Relaxed structures: Pm-3m ScPd3(110) on P-3m1 SrMg2As2(0001)

4 cells of ScPd3(110) on 5 of SrMg2As2(0001), with [001] along [1-100]; the film is strained by −1.9% and −3.9% in the plane and +3.2% along its normal. The learned potential PET-MAD placed the film on the substrate, for up to three pairs of terminations. DFT then relaxed up to 6 Å on each side of the interface, with the rest of the substrate held and the rest of the film rigid, and the same atoms of each slab alone.

The interface (30 As, 30 Mg, 60 Pd, 20 Sc and 15 Sr atoms), relaxed in r2SCAN+rVV10:
155
Lattice="0 7.6245 0 -11.0049 -3.8122 0 0 0 48" pbc="T T F"
Mg -8.808 -2.538 6.804
Mg -6.607 1.274 6.804
Mg -2.205 1.274 6.804
Mg -4.406 5.087 6.804
Mg -0.004 5.087 6.804
As -6.606 -1.269 7.39
As -8.807 2.544 7.39
As -4.405 2.544 7.39
As -0.003 2.544 7.39
As -2.204 6.356 7.39
Sr -11.004 -3.808 9.401
Sr -8.803 0.004 9.401
Sr -4.401 0.004 9.401
Sr -6.602 3.816 9.401
Sr -2.2 3.816 9.401
As -8.804 -2.542 11.32
As -6.603 1.271 11.32
As -2.201 1.271 11.32
As -4.402 5.083 11.32
As 0 5.083 11.32
Mg -6.603 -1.271 12.127
Mg -8.804 2.542 12.127
Mg -4.402 2.542 12.127
Mg 0 2.542 12.127
Mg -2.201 6.354 12.127
Mg -8.804 -2.542 14.025
Mg -6.603 1.271 14.025
Mg -2.201 1.271 14.025
Mg -4.402 5.083 14.025
Mg 0 5.083 14.025
As -6.603 -1.271 14.832
As -8.804 2.542 14.832
As -4.402 2.542 14.832
As 0 2.542 14.832
As -2.201 6.354 14.832
Sr -8.804 0 16.77
Sr -4.402 0 16.77
Sr 0 0 16.77
Sr -6.603 3.812 16.77
Sr -2.201 3.812 16.77
As -8.804 -2.542 18.709
As -6.603 1.271 18.709
As -2.201 1.271 18.709
As -4.402 5.083 18.709
As 0 5.083 18.709
Mg -6.603 -1.271 19.515
Mg -8.804 2.542 19.515
Mg -4.402 2.542 19.515
Mg 0 2.542 19.515
Mg -2.201 6.354 19.515
Mg -8.804 -2.542 21.414
Mg -6.603 1.271 21.414
Mg -2.201 1.271 21.414
Mg -4.402 5.083 21.414
Mg 0 5.083 21.414
As -6.588 -1.269 22.227
As -4.403 2.529 22.237
As -8.797 2.551 22.205
As -0.007 2.551 22.204
As -2.217 6.355 22.227
Sr -8.783 0.039 24.084
Sr -0.023 0.039 24.083
Sr -4.404 0.015 24.232
Sr -6.577 3.797 24.168
Sr -2.23 3.796 24.165
As -8.807 -2.527 25.838
As -0.003 5.093 25.837
As -4.405 5.092 26.134
As -6.754 1.343 26.201
As -2.054 1.34 26.194
Mg -6.729 -1.257 26.762
Mg -2.079 6.367 26.761
Mg -10.742 -1.149 26.906
Mg -9.077 2.665 26.905
Mg -4.4 2.581 27.032
Pd -8.485 0.486 28.212
Pd -0.314 0.475 28.209
Pd -8.546 -2.842 28.325
Pd -0.256 4.786 28.325
Pd -5.759 0.683 28.398
Pd -3.036 0.688 28.399
Pd -5.754 4.613 28.404
Pd -3.05 4.614 28.403
Pd -10.012 -1.148 29.748
Sc -1.648 2.635 29.748
Sc -7.152 2.631 29.752
Pd -4.399 2.64 29.807
Pd -9.793 2.659 29.75
Pd -4.402 -1.155 29.871
Sc -7.138 -1.14 29.951
Sc -1.665 6.484 29.952
Pd -8.545 0.725 31.197
Pd -0.255 0.734 31.194
Pd -5.771 0.774 31.246
Pd -3.031 0.769 31.245
Pd -5.787 4.524 31.229
Pd -3.012 4.519 31.228
Pd -8.533 4.58 31.177
Pd -0.269 4.583 31.177
Pd -7.177 2.652 32.645
Pd -1.625 2.651 32.645
Sc -9.906 -1.161 32.681
Pd -7.154 -1.163 32.672
Sc -4.401 -1.176 32.676
Sc -9.902 2.652 32.677
Sc -4.4 2.663 32.723
Pd -1.648 6.462 32.671
Pd -8.528 0.746 34.094
Pd -5.777 0.746 34.094
Pd -3.026 0.746 34.094
Pd -0.275 0.746 34.094
Pd -8.528 4.558 34.094
Pd -5.777 4.558 34.094
Pd -3.026 4.558 34.094
Pd -0.275 4.558 34.094
Pd -9.904 -1.161 35.541
Sc -7.153 -1.161 35.541
Pd -4.401 -1.161 35.541
Pd -9.904 2.652 35.541
Sc -7.153 2.652 35.541
Pd -4.401 2.652 35.541
Sc -1.65 2.652 35.541
Sc -1.65 6.464 35.541
Pd -8.528 0.746 36.97
Pd -5.774 0.747 36.969
Pd -3.026 0.746 36.97
Pd -0.272 0.747 36.969
Pd -8.528 4.558 36.97
Pd -5.774 4.559 36.969
Pd -3.026 4.558 36.97
Pd -0.272 4.559 36.969
Sc -9.902 -1.162 38.396
Pd -7.152 -1.159 38.418
Sc -4.399 -1.161 38.396
Sc -9.902 2.651 38.396
Pd -7.152 2.653 38.418
Sc -4.399 2.651 38.396
Pd -1.649 2.653 38.418
Pd -1.649 6.465 38.418
Pd -8.525 0.747 39.886
Pd -5.777 0.746 39.883
Pd -3.023 0.747 39.886
Pd -0.275 0.746 39.883
Pd -8.525 4.559 39.886
Pd -5.777 4.558 39.883
Pd -3.023 4.559 39.886
Pd -0.275 4.558 39.883
Sc -7.148 -1.159 41.123
Sc -7.148 2.653 41.123
Sc -1.645 2.653 41.123
Sc -1.645 6.465 41.123
Pd -9.903 -1.16 41.238
Pd -4.4 -1.159 41.238
Pd -9.903 2.653 41.238
Pd -4.4 2.653 41.238

The strained slab of Pm-3m ScPd3(110) alone (60 Pd and 20 Sc atoms), relaxed in r2SCAN+rVV10:
80
Lattice="0 7.6245 0 -11.0049 -3.8122 0 0 0 25.92" pbc="T T F"
Pd -8.515 0.769 6.554
Pd -5.798 0.764 6.554
Pd -3.013 0.769 6.554
Pd -0.296 0.764 6.554
Pd -8.515 4.581 6.554
Pd -5.798 4.577 6.554
Pd -3.013 4.581 6.554
Pd -0.296 4.577 6.554
Pd -9.908 -1.139 7.93
Sc -7.157 -1.14 7.907
Pd -4.405 -1.139 7.93
Pd -9.908 2.673 7.93
Sc -7.157 2.673 7.907
Pd -4.405 2.673 7.93
Sc -1.654 2.673 7.907
Sc -1.654 6.485 7.907
Pd -8.533 0.764 9.361
Pd -5.78 0.769 9.361
Pd -3.031 0.764 9.361
Pd -0.278 0.769 9.361
Pd -8.533 4.577 9.361
Pd -5.78 4.581 9.361
Pd -3.031 4.577 9.361
Pd -0.278 4.581 9.361
Sc -9.908 -1.14 10.799
Pd -7.157 -1.139 10.794
Sc -4.405 -1.139 10.799
Sc -9.908 2.673 10.799
Pd -7.157 2.673 10.794
Sc -4.405 2.673 10.799
Pd -1.654 2.673 10.794
Pd -1.654 6.485 10.794
Pd -8.532 0.767 12.219
Pd -5.781 0.767 12.219
Pd -3.03 0.767 12.219
Pd -0.279 0.767 12.219
Pd -8.532 4.579 12.219
Pd -5.781 4.579 12.219
Pd -3.03 4.579 12.219
Pd -0.279 4.579 12.219
Pd -9.908 -1.139 13.666
Sc -7.157 -1.139 13.666
Pd -4.405 -1.139 13.666
Pd -9.908 2.673 13.666
Sc -7.157 2.673 13.666
Pd -4.405 2.673 13.666
Sc -1.654 2.673 13.666
Sc -1.654 6.485 13.666
Pd -8.533 0.767 15.094
Pd -5.778 0.768 15.093
Pd -3.03 0.767 15.094
Pd -0.276 0.768 15.093
Pd -8.533 4.579 15.094
Pd -5.778 4.58 15.093
Pd -3.03 4.579 15.094
Pd -0.276 4.58 15.093
Sc -9.906 -1.14 16.521
Pd -7.156 -1.138 16.543
Sc -4.404 -1.14 16.521
Sc -9.906 2.672 16.521
Pd -7.156 2.674 16.543
Sc -4.404 2.672 16.521
Pd -1.653 2.674 16.543
Pd -1.653 6.486 16.543
Pd -8.529 0.768 18.01
Pd -5.781 0.767 18.008
Pd -3.027 0.768 18.01
Pd -0.279 0.767 18.008
Pd -8.529 4.581 18.01
Pd -5.781 4.579 18.008
Pd -3.027 4.581 18.01
Pd -0.279 4.579 18.008
Sc -7.152 -1.138 19.248
Sc -7.152 2.674 19.248
Sc -1.649 2.674 19.248
Sc -1.649 6.487 19.248
Pd -9.906 -1.138 19.363
Pd -4.404 -1.138 19.363
Pd -9.906 2.674 19.363
Pd -4.404 2.674 19.363

The interface (30 As, 30 Mg, 60 Pd, 20 Sc and 15 Sr atoms), relaxed in r2SCAN+rVV10:
155
Lattice="0 7.6245 0 -11.0049 -3.8122 0 0 0 48" pbc="T T F"
Mg -8.808 -2.538 6.501
Mg -6.607 1.274 6.501
Mg -2.205 1.274 6.501
Mg -4.406 5.087 6.501
Mg -0.004 5.087 6.501
As -6.606 -1.269 7.087
As -8.807 2.544 7.087
As -4.405 2.544 7.087
As -0.003 2.544 7.087
As -2.204 6.356 7.087
Sr -11.004 -3.808 9.098
Sr -8.803 0.004 9.098
Sr -4.401 0.004 9.098
Sr -6.602 3.816 9.098
Sr -2.2 3.816 9.098
As -8.804 -2.542 11.017
As -6.603 1.271 11.017
As -2.201 1.271 11.017
As -4.402 5.083 11.017
As 0 5.083 11.017
Mg -6.603 -1.271 11.823
Mg -8.804 2.542 11.823
Mg -4.402 2.542 11.823
Mg 0 2.542 11.823
Mg -2.201 6.354 11.823
Mg -8.804 -2.542 13.722
Mg -6.603 1.271 13.722
Mg -2.201 1.271 13.722
Mg -4.402 5.083 13.722
Mg 0 5.083 13.722
As -6.603 -1.271 14.528
As -8.804 2.542 14.528
As -4.402 2.542 14.528
As 0 2.542 14.528
As -2.201 6.354 14.528
Sr -8.804 0 16.467
Sr -4.402 0 16.467
Sr 0 0 16.467
Sr -6.603 3.812 16.467
Sr -2.201 3.812 16.467
As -8.804 -2.542 18.405
As -6.603 1.271 18.405
As -2.201 1.271 18.405
As -4.402 5.083 18.405
As 0 5.083 18.405
Mg -6.603 -1.271 19.212
Mg -8.804 2.542 19.212
Mg -4.402 2.542 19.212
Mg 0 2.542 19.212
Mg -2.201 6.354 19.212
Mg -8.804 -2.542 21.11
Mg -6.603 1.271 21.11
Mg -2.201 1.271 21.11
Mg -4.402 5.083 21.11
Mg 0 5.083 21.11
As -11.001 -1.272 21.895
As -6.633 -1.271 21.918
As -8.797 2.545 21.928
As -2.19 6.363 21.892
As -4.407 2.542 21.956
Sr -4.429 -0.167 23.733
Sr -2.126 3.89 23.776
Sr -8.952 0.034 23.912
Sr -10.953 3.794 23.87
Sr -6.618 3.912 23.916
As -6.735 1.323 25.628
As -1.905 1.477 25.607
As -9.024 -2.454 25.889
As -4.199 5.168 25.914
Mg -4.318 1.891 25.993
As -0.116 5.234 25.97
Mg -2.235 -0.748 26.84
Pd -10.472 -0.706 27.034
Mg -7.663 -0.602 27.146
Pd -5.051 -0.457 27.225
Mg -7.721 3.358 27.181
Pd -10.487 3.491 27.216
Mg -2.155 3.582 27.209
Pd -5.139 3.567 27.526
Pd -6.611 1.441 28.523
Pd -1.208 1.405 28.498
Pd -1.1 5.38 28.66
Sc -9.466 1.416 28.764
Pd -6.679 -2.303 28.873
Sc -9.408 -2.327 28.954
Sc -3.868 1.446 28.981
Sc -3.938 5.372 28.989
Pd -10.84 -0.448 30.09
Pd -8.053 -0.353 30.132
Pd -8.045 3.305 30.088
Pd -10.79 3.409 30.145
Pd -2.525 3.417 30.113
Pd -5.317 -0.369 30.21
Pd -2.496 -0.427 30.183
Pd -5.31 3.348 30.231
Pd -9.4 -2.32 31.615
Pd -9.443 1.481 31.579
Pd -3.877 1.491 31.64
Sc -1.156 1.495 31.647
Pd -3.922 5.303 31.649
Sc -6.678 1.496 31.676
Sc -6.686 5.292 31.694
Sc -1.159 5.296 31.681
Pd -10.789 -0.424 33.037
Pd -8.047 -0.407 33.05
Pd -10.789 3.404 33.042
Pd -8.049 3.386 33.045
Pd -5.29 -0.412 33.061
Pd -2.53 -0.414 33.065
Pd -5.285 3.392 33.066
Pd -2.53 3.396 33.057
Sc -9.422 -2.322 34.5
Sc -9.422 1.49 34.5
Pd -6.671 1.49 34.5
Sc -3.92 1.49 34.5
Pd -1.169 1.49 34.5
Pd -6.671 5.302 34.5
Sc -3.92 5.302 34.5
Pd -1.169 5.302 34.5
Pd -10.798 -0.416 35.947
Pd -8.047 -0.416 35.947
Pd -5.296 -0.416 35.947
Pd -2.544 -0.416 35.947
Pd -10.798 3.396 35.947
Pd -8.047 3.396 35.947
Pd -5.296 3.396 35.947
Pd -2.544 3.396 35.947
Pd -9.411 -2.322 37.378
Pd -9.411 1.49 37.378
Sc -6.665 1.489 37.377
Pd -3.908 1.49 37.378
Sc -1.163 1.489 37.377
Sc -6.665 5.301 37.377
Pd -3.908 5.302 37.378
Sc -1.163 5.301 37.377
Pd -10.798 -0.415 38.801
Pd -8.058 -0.416 38.811
Pd -5.296 -0.415 38.801
Pd -2.556 -0.416 38.811
Pd -10.798 3.397 38.801
Pd -8.058 3.396 38.811
Pd -5.296 3.397 38.801
Pd -2.556 3.396 38.811
Pd -6.719 -2.322 40.194
Pd -6.719 1.49 40.194
Pd -1.217 1.49 40.194
Pd -1.217 5.303 40.194
Sc -9.387 -2.324 40.255
Sc -9.387 1.489 40.255
Sc -3.885 1.489 40.255
Sc -3.885 5.301 40.255
Pd -10.794 -0.417 41.532
Pd -5.291 -0.417 41.532
Pd -10.794 3.395 41.532
Pd -5.291 3.395 41.532

The strained slab of Pm-3m ScPd3(110) alone (60 Pd and 20 Sc atoms), relaxed in r2SCAN+rVV10:
80
Lattice="0 7.6245 0 -11.0049 -3.8122 0 0 0 28" pbc="T T F"
Pd -10.738 -0.401 6.969
Pd -5.236 -0.401 6.969
Pd -10.738 3.412 6.969
Pd -5.236 3.412 6.969
Sc -9.372 -2.303 8.297
Pd -6.722 -2.307 8.254
Sc -9.372 1.509 8.297
Pd -6.722 1.506 8.254
Sc -3.87 1.509 8.297
Pd -1.219 1.506 8.254
Sc -3.87 5.321 8.297
Pd -1.219 5.318 8.254
Pd -10.839 -0.4 9.67
Pd -8.074 -0.398 9.679
Pd -5.336 -0.4 9.67
Pd -2.571 -0.398 9.679
Pd -10.839 3.412 9.67
Pd -8.074 3.415 9.679
Pd -5.336 3.412 9.67
Pd -2.571 3.415 9.679
Pd -9.444 -2.305 11.109
Pd -9.444 1.507 11.109
Pd -3.941 1.507 11.109
Pd -3.941 5.319 11.109
Sc -6.691 -2.304 11.165
Sc -6.691 1.508 11.165
Sc -1.189 1.508 11.165
Sc -1.189 5.32 11.165
Pd -10.819 -0.399 12.547
Pd -5.316 -0.399 12.547
Pd -10.819 3.414 12.547
Pd -5.316 3.414 12.547
Pd -8.076 -0.398 12.558
Pd -2.574 -0.398 12.558
Pd -8.076 3.414 12.558
Pd -2.574 3.414 12.558
Sc -9.448 -2.304 13.993
Pd -6.697 -2.304 13.993
Sc -9.448 1.508 13.993
Pd -6.697 1.508 13.993
Sc -3.946 1.508 13.993
Pd -1.195 1.508 13.993
Sc -3.946 5.32 13.993
Pd -1.195 5.32 13.993
Pd -10.824 -0.398 15.44
Pd -8.073 -0.398 15.44
Pd -5.322 -0.398 15.44
Pd -2.57 -0.398 15.44
Pd -10.824 3.414 15.44
Pd -8.073 3.414 15.44
Pd -5.322 3.414 15.44
Pd -2.57 3.414 15.44
Pd -9.437 -2.304 16.871
Sc -6.691 -2.305 16.87
Pd -9.437 1.509 16.871
Sc -6.691 1.507 16.87
Pd -3.934 1.508 16.871
Sc -1.188 1.507 16.87
Pd -3.934 5.321 16.871
Sc -1.188 5.319 16.87
Pd -10.824 -0.397 18.294
Pd -8.084 -0.398 18.304
Pd -5.321 -0.397 18.294
Pd -2.582 -0.398 18.304
Pd -10.824 3.415 18.294
Pd -8.084 3.414 18.304
Pd -5.321 3.415 18.294
Pd -2.582 3.414 18.304
Sc -9.413 -2.305 19.748
Pd -6.745 -2.304 19.687
Sc -9.413 1.507 19.748
Pd -6.745 1.509 19.687
Sc -3.91 1.507 19.748
Pd -1.243 1.509 19.687
Sc -3.91 5.319 19.748
Pd -1.243 5.321 19.687
Pd -10.82 -0.399 21.025
Pd -5.317 -0.399 21.025
Pd -10.82 3.413 21.025
Pd -5.317 3.413 21.025

The interface (30 As, 30 Mg, 60 Pd, 20 Sc and 15 Sr atoms), relaxed in r2SCAN+rVV10:
155
Lattice="0 7.6245 0 -11.0049 -3.8122 0 0 0 48" pbc="T T F"
Mg -8.808 -2.538 6.672
Mg -6.607 1.274 6.672
Mg -2.205 1.274 6.672
Mg -4.406 5.087 6.672
Mg -0.004 5.087 6.672
As -6.606 -1.269 7.258
As -8.807 2.544 7.258
As -4.405 2.544 7.258
As -0.003 2.544 7.258
As -2.204 6.356 7.258
Sr -11.004 -3.808 9.269
Sr -8.803 0.004 9.269
Sr -4.401 0.004 9.269
Sr -6.602 3.816 9.269
Sr -2.2 3.816 9.269
As -8.804 -2.542 11.188
As -6.603 1.271 11.188
As -2.201 1.271 11.188
As -4.402 5.083 11.188
As 0 5.083 11.188
Mg -6.603 -1.271 11.994
Mg -8.804 2.542 11.994
Mg -4.402 2.542 11.994
Mg 0 2.542 11.994
Mg -2.201 6.354 11.994
Mg -8.804 -2.542 13.893
Mg -6.603 1.271 13.893
Mg -2.201 1.271 13.893
Mg -4.402 5.083 13.893
Mg 0 5.083 13.893
As -6.603 -1.271 14.699
As -8.804 2.542 14.699
As -4.402 2.542 14.699
As 0 2.542 14.699
As -2.201 6.354 14.699
Sr -8.804 0 16.638
Sr -4.402 0 16.638
Sr 0 0 16.638
Sr -6.603 3.812 16.638
Sr -2.201 3.812 16.638
As -8.804 -2.542 18.576
As -6.603 1.271 18.576
As -2.201 1.271 18.576
As -4.402 5.083 18.576
As 0 5.083 18.576
Mg -6.603 -1.271 19.383
Mg -8.804 2.542 19.383
Mg -4.402 2.542 19.383
Mg 0 2.542 19.383
Mg -2.201 6.354 19.383
Mg -8.804 -2.542 21.282
Mg -6.603 1.271 21.282
Mg -2.201 1.271 21.282
Mg -4.402 5.083 21.282
Mg 0 5.083 21.282
As -10.986 -1.282 22.103
As -6.617 -1.267 22.094
As -8.822 2.53 22.103
As -4.402 2.547 22.055
As -2.188 6.358 22.093
Sr -4.403 0.083 23.925
Sr -6.649 3.766 23.988
Sr -2.157 3.767 23.985
Sr -11.001 -3.807 24.085
Sr -8.807 0.008 24.087
As -4.405 4.964 25.575
As -6.616 1.335 26.016
As -2.184 1.329 26.004
As -8.608 -2.516 26.133
As -0.204 5.111 26.132
Mg -6.189 -1.169 26.601
Mg -2.618 6.451 26.597
Mg -10.846 -1.243 26.858
Mg -8.975 2.57 26.868
Mg -4.391 2.68 27.045
Pd -4.408 4.989 28.184
Pd -9.876 -3.066 28.443
Pd -4.421 0.494 28.385
Pd -9.945 0.735 28.445
Sc -7.141 0.805 28.691
Sc -1.684 0.81 28.685
Sc -7.179 4.557 28.668
Sc -1.633 4.556 28.67
Pd -5.727 2.707 29.818
Pd -3.092 2.705 29.816
Pd -8.581 -1.11 29.934
Pd -8.518 2.647 29.896
Pd -0.304 2.648 29.899
Pd -2.989 6.46 29.948
Pd -0.242 6.521 29.926
Pd -5.835 -1.167 29.956
Sc -9.914 -3.047 31.448
Sc -9.915 0.767 31.443
Pd -7.143 0.778 31.386
Sc -4.411 0.766 31.4
Pd -1.681 0.777 31.387
Pd -7.174 4.56 31.366
Sc -4.408 4.577 31.414
Pd -1.647 4.564 31.363
Pd -8.526 -1.143 32.814
Pd -5.783 -1.145 32.81
Pd -8.537 2.668 32.817
Pd -5.79 2.672 32.8
Pd -3.032 2.671 32.8
Pd -0.286 2.671 32.816
Pd -3.04 6.48 32.808
Pd -0.296 6.479 32.814
Pd -9.913 -3.049 34.256
Pd -9.913 0.763 34.256
Sc -7.162 0.763 34.256
Pd -4.411 0.763 34.256
Sc -1.659 0.763 34.256
Sc -7.162 4.575 34.256
Pd -4.411 4.575 34.256
Sc -1.659 4.575 34.256
Pd -8.538 -1.143 35.703
Pd -5.786 -1.143 35.703
Pd -8.538 2.669 35.703
Pd -5.786 2.669 35.703
Pd -3.035 2.669 35.703
Pd -0.284 2.669 35.703
Pd -3.035 6.481 35.703
Pd -0.284 6.481 35.703
Sc -9.912 -3.051 37.138
Sc -9.912 0.762 37.138
Pd -7.161 0.764 37.117
Sc -4.41 0.761 37.138
Pd -1.659 0.764 37.117
Pd -7.161 4.576 37.117
Sc -4.41 4.574 37.138
Pd -1.659 4.576 37.117
Pd -8.535 -1.142 38.54
Pd -5.787 -1.142 38.541
Pd -8.535 2.671 38.54
Pd -5.787 2.67 38.541
Pd -3.033 2.671 38.54
Pd -0.285 2.67 38.541
Pd -3.033 6.483 38.54
Pd -0.285 6.482 38.541
Pd -9.912 -3.049 39.962
Pd -9.912 0.764 39.962
Sc -7.16 0.761 40.016
Pd -4.41 0.764 39.962
Sc -1.658 0.762 40.016
Sc -7.16 4.574 40.016
Pd -4.41 4.576 39.962
Sc -1.658 4.574 40.016
Pd -8.525 -1.144 41.362
Pd -5.798 -1.145 41.364
Pd -8.525 2.669 41.362
Pd -5.798 2.668 41.364
Pd -3.023 2.669 41.362
Pd -0.296 2.667 41.364
Pd -3.023 6.481 41.362
Pd -0.296 6.48 41.364

The strained slab of Pm-3m ScPd3(110) alone (60 Pd and 20 Sc atoms), relaxed in r2SCAN+rVV10:
80
Lattice="0 7.6245 0 -11.0049 -3.8122 0 0 0 25.92" pbc="T T F"
Pd -9.917 -3.052 6.534
Pd -9.917 0.76 6.534
Pd -4.414 0.76 6.534
Pd -4.414 4.572 6.534
Sc -7.165 0.76 6.687
Sc -1.663 0.76 6.687
Sc -7.165 4.572 6.687
Sc -1.663 4.572 6.687
Pd -8.545 -1.148 7.875
Pd -5.786 -1.145 7.876
Pd -8.545 2.664 7.875
Pd -5.786 2.667 7.876
Pd -3.042 2.664 7.875
Pd -0.283 2.667 7.876
Pd -3.042 6.477 7.875
Pd -0.283 6.48 7.876
Sc -9.917 -3.052 9.437
Sc -9.917 0.76 9.437
Pd -7.165 0.76 9.356
Sc -4.414 0.76 9.437
Pd -1.663 0.76 9.356
Pd -7.165 4.572 9.356
Sc -4.414 4.572 9.437
Pd -1.663 4.572 9.356
Pd -8.537 -1.147 10.808
Pd -5.794 -1.146 10.808
Pd -8.537 2.665 10.808
Pd -5.794 2.667 10.808
Pd -3.035 2.665 10.808
Pd -0.292 2.667 10.808
Pd -3.035 6.478 10.808
Pd -0.292 6.479 10.808
Pd -9.917 -3.052 12.254
Pd -9.917 0.76 12.254
Sc -7.166 0.76 12.254
Pd -4.415 0.76 12.254
Sc -1.663 0.76 12.254
Sc -7.166 4.572 12.254
Pd -4.415 4.572 12.254
Sc -1.663 4.572 12.254
Pd -8.541 -1.146 13.701
Pd -5.79 -1.146 13.701
Pd -8.541 2.666 13.701
Pd -5.79 2.666 13.701
Pd -3.039 2.666 13.701
Pd -0.288 2.666 13.701
Pd -3.039 6.478 13.701
Pd -0.288 6.478 13.701
Sc -9.916 -3.054 15.136
Sc -9.916 0.758 15.136
Pd -7.165 0.761 15.116
Sc -4.414 0.758 15.136
Pd -1.663 0.761 15.116
Pd -7.165 4.573 15.116
Sc -4.414 4.571 15.136
Pd -1.663 4.573 15.116
Pd -8.539 -1.145 16.539
Pd -5.791 -1.145 16.54
Pd -8.539 2.667 16.539
Pd -5.791 2.667 16.54
Pd -3.037 2.667 16.539
Pd -0.289 2.667 16.54
Pd -3.037 6.48 16.539
Pd -0.289 6.479 16.54
Pd -9.916 -3.052 17.96
Pd -9.916 0.76 17.96
Sc -7.164 0.758 18.014
Pd -4.413 0.76 17.96
Sc -1.662 0.758 18.014
Sc -7.164 4.571 18.014
Pd -4.413 4.573 17.96
Sc -1.662 4.571 18.014
Pd -8.529 -1.147 19.361
Pd -5.802 -1.148 19.363
Pd -8.529 2.665 19.361
Pd -5.802 2.664 19.363
Pd -3.027 2.666 19.361
Pd -0.3 2.664 19.363
Pd -3.027 6.478 19.361
Pd -0.3 6.477 19.363
